Relaxed surfaces of MgSiN2 (Pna21)

Miller indices refer to the conventional cell with roughly a = 5.3 Å, b = 6.5 Å, c = 5.0 Å. A slab's termination, or an adsorbate's site, needn't be the most stable one. Unless it was free, the lattice is the bulk crystal's, which may come from another functional.

A (100) slab with C added as an adsorbate (1 C, 8 Mg, 16 N and 8 Si atoms, net moment 2 μB), relaxed in RPBE with the first 20 atoms held:
33
Lattice="5.0654 0 0 0 6.5437 0 0 0 23.52" pbc="T T F"
N 4.589 5.56 5.946
Mg 2.558 5.685 6.013
N 4.275 2.634 6.345
Si 2.636 2.504 6.559
N 1.726 3.908 6.751
Si 5.006 4.177 6.825
Mg 4.997 0.756 6.866
N 2.052 0.978 7.08
N 4.629 4.276 8.619
Si 2.539 0.79 8.839
Mg 2.479 4.13 8.799
N 4.28 0.607 8.927
N 1.743 5.927 9.469
Mg 5.003 2.459 9.574
Si 5.054 5.71 9.552
N 2.078 2.25 9.735
N 4.611 5.522 11.285
Mg 2.47 5.731 11.446
Si 2.522 2.438 11.468
N 4.275 2.655 11.551
N 1.744 3.867 12.127
Si 5.05 4.069 12.215
Mg 4.992 0.827 12.314
N 2.063 1.027 12.427
N 4.566 4.235 13.931
Si 2.498 0.717 14.111
Mg 2.458 4.159 14.098
N 4.23 0.65 14.281
N 1.661 5.908 14.676
Si 5.03 5.71 14.847
N 1.925 2.165 15.202
Mg 4.842 2.478 15.201
C 2.756 2.687 16.028

A (100) slab with C added as an adsorbate (1 C, 8 Mg, 16 N and 8 Si atoms), relaxed in RPBE with the first 20 atoms held:
33
Lattice="5.0654 0 0 0 6.5437 0 0 0 23.52" pbc="T T F"
N 4.589 5.56 5.946
Mg 2.558 5.685 6.013
N 4.275 2.634 6.345
Si 2.636 2.504 6.559
N 1.726 3.908 6.751
Si 5.006 4.177 6.825
Mg 4.997 0.756 6.866
N 2.052 0.978 7.08
N 4.629 4.276 8.619
Si 2.539 0.79 8.839
Mg 2.479 4.13 8.799
N 4.28 0.607 8.927
N 1.743 5.927 9.469
Mg 5.003 2.459 9.574
Si 5.054 5.71 9.552
N 2.078 2.25 9.735
N 4.611 5.522 11.285
Mg 2.47 5.731 11.446
Si 2.522 2.438 11.468
N 4.275 2.655 11.551
N 1.738 3.885 12.111
Si 5.048 4.076 12.195
Mg 5.005 0.826 12.319
N 2.1 0.995 12.425
N 4.549 4.264 13.912
Mg 2.454 3.995 14.107
Si 2.544 1.014 14.172
N 4.259 0.67 14.316
Si 4.941 5.699 14.828
N 1.656 6.037 14.782
N 2.019 2.321 15.072
Mg 5.059 2.47 15.087
C 1.378 5.652 16.06

A (100) slab (8 Mg, 16 N and 8 Si atoms), relaxed in RPBE with the first 20 atoms held:
32
Lattice="5.0654 0 0 0 6.5437 0 0 0 23.52" pbc="T T F"
N 4.589 5.56 5.946
Mg 2.558 5.685 6.013
N 4.275 2.634 6.345
Si 2.636 2.504 6.559
N 1.726 3.908 6.751
Si 5.006 4.177 6.825
Mg 4.997 0.756 6.866
N 2.052 0.978 7.08
N 4.629 4.276 8.619
Si 2.539 0.79 8.839
Mg 2.479 4.13 8.799
N 4.28 0.607 8.927
N 1.743 5.927 9.469
Mg 5.003 2.459 9.574
Si 5.054 5.71 9.552
N 2.078 2.25 9.735
N 4.611 5.522 11.285
Mg 2.47 5.731 11.446
Si 2.522 2.438 11.468
N 4.275 2.655 11.551
N 1.747 3.879 12.092
Mg 5.012 0.858 12.221
Si 0.007 4.062 12.181
N 2.096 1.004 12.401
N 4.584 4.249 13.94
Si 2.473 0.904 14.195
Mg 2.463 4.027 14.154
N 4.258 0.636 14.269
Si 0.103 5.776 14.461
N 1.742 5.906 14.675
Mg 0.024 2.413 15.006
N 2.055 2.287 15.074
